Relaxed structures: AuSn with Pd on 2 of 10 Au sites and Al on 2 of 10 Sn sites

The cell and atoms relaxed within their starting symmetry. The learned potential PET-MAD chose the sites of any additives.

The crystal (Al2Au8Pd2Sn8), relaxed in r2SCAN:
20
Lattice="7.0131 -0.0202 -0.1092 -0.0214 7.2204 -0.041 -0.4727 -3.6557 8.4504" pbc="T T T"
Sn 5.965 2.407 0.718
Sn 2.375 1.154 0.866
Au 4.855 -0.06 1.646
Pd 1.301 3.59 1.66
Sn 3.605 4.798 2.509
Sn 0.284 6.011 2.503
Au 6.129 3.582 3.319
Pd 2.634 -0.009 3.407
Sn 1.588 2.411 4.122
Sn 4.965 1.174 4.171
Au 0.461 -0.087 5.134
Au 4.081 3.899 5.166
Al 6.507 -2.449 5.726
Al 2.693 -1.183 5.798
Au 5.076 -0.38 6.482
Au 1.679 3.72 6.592
Sn 4.031 2.317 7.482
Sn 0.538 1.066 7.644
Au 6.446 3.552 8.11
Au 3.002 -0.123 8.322
